Relaxed point defects in PbCa4S5 (I4/m)

Each is one defect in a periodic cell, named by the atoms that it adds and removes. Nearby atoms may have rearranged, and its site needn't be the most stable one. Unless it was free, the lattice is the bulk crystal's, which may come from another functional.

Ca in place of one S atom (Ca21Pb5S24, charge -3, atomic moments summing to 0.5 μB), loosely relaxed in r2SCAN+rVV10:
50
Lattice="0 9.071 -5.7386 9.071 0 -5.7386 -4.5355 -4.5355 -8.6079" pbc="T T T"
Pb 4.434 4.571 -17.654
Ca 1.651 3.539 -17.337
Ca 5.991 3.829 -15.304
Pb 3.475 4.967 -14.738
S 3.543 -1.662 -14.455
Ca 2.729 0.929 -14.468
S 1.343 3.261 -14.465
S 5.581 1.488 -14.359
Ca -1.211 2.739 -14.401
Ca -3.665 1.588 -11.72
Ca 1.845 3.658 -11.698
Ca -1.689 5.672 -11.722
Ca 3.629 7.224 -11.705
S 0.846 -2.676 -11.573
Ca 3.553 -1.652 -11.587
S -2.792 -1.02 -11.56
Pb -0.016 0.013 -11.591
S 2.785 1.056 -11.596
Ca 5.486 1.846 -11.554
Ca 7.25 5.552 -11.562
S 0.998 6.307 -11.596
S 6.188 8.092 -11.593
S 6.326 -0.841 -11.531
S 4.603 4.5 -11.511
S -1.042 2.846 -11.385
S 3.653 -1.35 -8.768
S -1.714 -3.594 -8.733
Ca 0.864 -2.662 -8.741
Ca -2.813 -1.112 -8.671
S 0.055 -0.031 -8.682
Ca 2.757 1.079 -8.701
S 5.511 1.809 -8.687
S 1.771 3.647 -8.736
Pb 4.593 4.536 -8.727
S 7.289 5.39 -8.717
Ca 0.982 6.413 -8.661
S 3.523 7.329 -8.743
Ca 6.386 -0.884 -8.643
Ca 8.148 2.656 -8.608
S -1.55 5.632 -8.634
Ca -0.667 2.528 -8.546
S 0.898 6.136 -5.855
S 2.811 0.947 -5.825
Ca 5.557 1.75 -5.781
S -0.927 2.795 -5.795
Ca 1.856 3.57 -5.828
S 4.495 4.458 -5.792
Pb 0.023 0.034 -5.687
S 0.022 0.014 -2.898
Ca 2.7 0.914 -2.936

Pb in place of one S atom (Ca20Pb6S24, charge -2), loosely relaxed in r2SCAN+rVV10:
50
Lattice="0 9.071 -5.7386 9.071 0 -5.7386 -4.5355 -4.5355 -8.6079" pbc="T T T"
Pb 4.541 4.532 -20.027
Ca 1.716 3.548 -17.219
Pb 4.538 4.533 -17.221
S 3.566 -1.682 -14.389
Ca 2.739 0.974 -14.37
Pb 4.529 4.535 -14.414
S 0.007 -0.006 -14.315
S 5.513 1.679 -14.313
Ca -0.971 2.722 -14.32
S 1.669 3.567 -14.317
S 0.904 -2.769 -11.495
Ca 3.559 -1.708 -11.49
S -2.803 -1.008 -11.477
S 6.313 -0.877 -11.471
Pb 0.003 -0.004 -11.481
S 2.807 1.005 -11.485
Ca -3.557 1.706 -11.473
Ca 5.483 1.837 -11.483
S -0.898 2.763 -11.469
Ca 1.821 3.609 -11.482
Ca -1.708 5.519 -11.481
Ca 7.272 5.492 -11.467
S 0.997 6.29 -11.487
Ca 3.604 7.254 -11.497
S 6.222 8.104 -11.514
S 4.55 4.541 -11.363
S -1.666 -3.574 -8.645
Ca 0.975 -2.73 -8.643
S 3.57 -1.672 -8.595
Ca -2.729 -0.977 -8.593
Ca 6.341 -0.962 -8.623
S 0.002 0.003 -8.647
Ca 2.718 0.953 -8.604
S 5.483 1.732 -8.607
Ca -0.957 2.732 -8.629
Ca 8.127 2.698 -8.611
S 1.72 3.575 -8.611
Pb 4.548 4.513 -8.596
S 7.296 5.41 -8.621
S -1.682 5.498 -8.576
Ca 0.936 6.352 -8.596
S 3.547 7.314 -8.607
Pb -0.008 0.018 -5.757
S 0.971 6.202 -5.759
S 2.823 0.955 -5.743
Ca 5.501 1.803 -5.728
S -0.942 2.8 -5.749
Ca 1.825 3.576 -5.748
S -0.008 -0.005 -2.991
Ca 2.722 0.922 -2.871

Pb in place of one S atom (Ca20Pb6S24, charge -1, atomic moments summing to 0.5 μB), relaxed in r2SCAN+rVV10:
50
Lattice="0 9.071 -5.7386 9.071 0 -5.7386 -4.5355 -4.5355 -8.6079" pbc="T T T"
Ca 1.683 3.484 -17.217
Pb 4.538 4.531 -17.217
S 3.582 -1.706 -14.373
Ca 2.729 0.964 -14.366
S 0.004 -0.003 -14.314
S 5.495 1.705 -14.328
Ca -0.964 2.726 -14.32
S 1.693 3.575 -14.323
Pb 4.54 4.528 -14.317
S 0.977 -2.802 -11.493
Ca 3.606 -1.649 -11.49
S -2.787 -1.016 -11.481
S 6.32 -0.852 -11.477
Pb 0.004 -0.004 -11.481
S 2.792 1.011 -11.482
Ca -3.6 1.643 -11.47
Ca 5.481 1.854 -11.48
S -0.97 2.796 -11.47
Ca 1.804 3.62 -11.48
Ca 7.267 5.487 -11.47
Ca -1.678 5.583 -11.482
S 1.005 6.302 -11.488
Ca 3.613 7.262 -11.496
S 6.246 8.113 -11.501
S 4.537 4.545 -11.352
S -1.689 -3.578 -8.637
Ca 0.969 -2.733 -8.642
S 3.582 -1.703 -8.61
Ca -2.722 -0.962 -8.599
Ca 6.346 -0.956 -8.62
S 0.004 -0.001 -8.649
Ca 2.721 0.947 -8.599
S 5.483 1.73 -8.609
Ca -0.96 2.728 -8.625
Ca 8.13 2.681 -8.615
S 1.711 3.574 -8.613
Pb 4.528 4.493 -8.588
S 7.291 5.385 -8.616
S -1.706 5.489 -8.59
Ca 0.927 6.342 -8.597
S 3.536 7.301 -8.606
Pb 0.013 0.04 -5.767
Ca 1.82 3.582 -5.755
S 2.831 0.956 -5.741
Ca 5.503 1.805 -5.731
S -0.942 2.803 -5.748
S 0.96 6.233 -5.743
S 0.004 -0.012 -3.003
Ca 2.739 0.911 -2.873
Pb 0 0.005 -0.039
